Relaxed structures from a DFT study of these cases:
- the sublimation ZrCl4(s) → ZrCl4(g); chain structure, 2 formula units per primitive cell
- the sublimation 2 ZrCl4(s) → Zr2Cl8(g); chain structure, 2 formula units per primitive cell
- gaseous ZrCl4 in the saturated vapor over solid ZrCl4; chain structure, 2 formula units per primitive cell
- gaseous Zr2Cl8 in the saturated vapor over solid ZrCl4; chain structure, 2 formula units per primitive cell
- gaseous Zr2Cl8, the dimer of ZrCl4; 2 formula units per primitive cell

They can include metastable forms, forms that only their symmetry keeps from distorting, and reference structures, such as a clean host or a free molecule. Many lattices were held, and may come from another functional.

The crystal (ZrCl4), relaxed in rev-vdW-DF2 with the lattice free:
{"group": "P2/c", "cell": {"a": 6.327, "b": 7.379, "c": 6.219, "beta": 108.91}, "sites": [["Cl", "4g", 0.2302, 0.109, 0.4967], ["Cl", "4g", 0.2571, 0.3673, 0.9845], ["Zr", "2e", 0, 0.1666, 0.75]]}

A free molecule (8 Cl and 2 Zr atoms), relaxed in rev-vdW-DF2:
10
pbc="F F F"
Cl -1.902 2.289 -1.861
Cl 0.518 3.332 0.974
Cl -2.838 2.238 1.598
Cl 1.902 -2.289 1.861
Cl -0.518 -3.332 -0.974
Cl 2.838 -2.238 -1.598
Cl -1.027 -0.587 1.093
Cl 1.027 0.587 -1.093
Zr -1.015 1.751 0.222
Zr 1.015 -1.751 -0.222
